Relaxed structures: P63/mmc Ru(0001) on P42/mnm RuO2(101)

4 cells of Ru(0001) on 1 of RuO2(101), with [1-100] along [010]; the film is strained by +0.9% and −4.4% in the plane and +1.0% along its normal. The learned potential PET-MAD placed the film on the substrate, for up to three pairs of terminations. DFT then relaxed up to 6 Å on each side of the interface, with the rest of the substrate held and the rest of the film rigid, and the same atoms of each slab alone.

The interface (20 O and 34 Ru atoms), relaxed in r2SCAN+rVV10:
54
Lattice="4.4686 0 0 0 5.4444 0 0 0 38.4" pbc="T T F"
O 1.295 0.45 7.219
O 0.941 3.17 7.223
Ru 0.115 1.675 7.956
Ru 2.123 4.398 7.955
O 3.568 0.045 8.703
O 3.136 2.767 8.706
O 0.865 1.488 9.714
O 1.372 4.212 9.712
Ru 2.254 2.61 10.47
Ru 4.449 5.331 10.469
O 3.095 1.01 11.261
O 3.608 3.731 11.26
O 1.365 2.433 12.246
O 0.869 5.155 12.246
Ru 2.234 0.831 13.025
Ru 0 3.554 13.025
O 3.611 1.94 13.791
O 3.099 4.669 13.8
O 1.377 0.662 14.8
O 0.858 3.382 14.797
Ru 4.461 1.766 15.576
Ru 2.236 4.486 15.577
O 3.627 0.15 16.334
O 3.084 2.872 16.291
O 0.788 1.603 17.383
O 1.395 4.324 17.354
Ru 2.124 2.691 18.125
Ru 0.031 5.407 18.152
O 3.642 3.777 18.704
O 2.962 1 18.891
Ru 1.792 0.176 20.478
Ru 4.017 1.5 20.573
Ru 1.764 2.894 20.588
Ru 4.018 4.174 20.562
Ru 2.498 4.287 22.647
Ru 0.285 0.186 22.668
Ru 2.503 1.536 22.662
Ru 0.275 2.894 22.671
Ru 1.782 0.189 24.802
Ru 4.022 1.552 24.816
Ru 1.788 2.919 24.802
Ru 4.021 4.276 24.811
Ru 0.265 0.193 26.971
Ru 2.499 1.554 26.971
Ru 0.265 2.915 26.971
Ru 2.499 4.276 26.971
Ru 1.779 0.194 29.134
Ru 4.013 1.555 29.134
Ru 1.779 2.916 29.134
Ru 4.013 4.277 29.134
Ru 0.257 0.194 31.214
Ru 2.491 1.555 31.214
Ru 0.257 2.916 31.214
Ru 2.491 4.277 31.214

The slab of P42/mnm RuO2(101) alone (20 O and 10 Ru atoms), relaxed in r2SCAN+rVV10:
30
Lattice="4.4686 0 0 0 5.4444 0 0 0 25.6" pbc="T T F"
O 1.295 0.45 6.992
O 0.941 3.17 6.995
Ru 0.115 1.675 7.729
Ru 2.123 4.398 7.728
O 3.568 0.045 8.476
O 3.136 2.767 8.479
O 0.865 1.488 9.487
O 1.372 4.212 9.485
Ru 2.254 2.61 10.243
Ru 4.449 5.331 10.241
O 3.095 1.01 11.034
O 3.608 3.731 11.033
O 1.365 2.433 12.019
O 0.869 5.155 12.019
Ru 2.234 0.831 12.798
Ru 0 3.554 12.798
O 3.603 1.947 13.578
O 3.101 4.67 13.579
O 1.371 0.661 14.566
O 0.863 3.384 14.566
Ru 0.016 1.775 15.357
Ru 2.218 4.497 15.357
O 3.596 0.181 16.111
O 3.107 2.904 16.111
O 0.899 1.591 17.119
O 1.335 4.313 17.119
Ru 2.355 2.671 17.863
Ru 4.348 5.393 17.863
O 3.178 1.179 18.599
O 3.525 3.901 18.599

The strained slab of P63/mmc Ru(0001) alone (24 Ru atoms), relaxed in r2SCAN+rVV10:
24
Lattice="4.4686 0 0 0 5.4444 0 0 0 24" pbc="T T F"
Ru 1.794 0.133 6.683
Ru 4.028 1.494 6.683
Ru 1.794 2.855 6.683
Ru 4.028 4.216 6.683
Ru 0.27 0.133 8.76
Ru 2.505 1.494 8.76
Ru 0.27 2.855 8.76
Ru 2.505 4.216 8.76
Ru 1.789 0.133 10.905
Ru 4.023 1.494 10.905
Ru 1.789 2.855 10.905
Ru 4.023 4.216 10.905
Ru 0.273 0.133 13.069
Ru 2.507 1.494 13.069
Ru 0.273 2.855 13.069
Ru 2.507 4.216 13.069
Ru 1.787 0.134 15.232
Ru 4.021 1.495 15.232
Ru 1.787 2.856 15.232
Ru 4.021 4.217 15.232
Ru 0.265 0.134 17.312
Ru 2.499 1.495 17.312
Ru 0.265 2.856 17.312
Ru 2.499 4.217 17.312
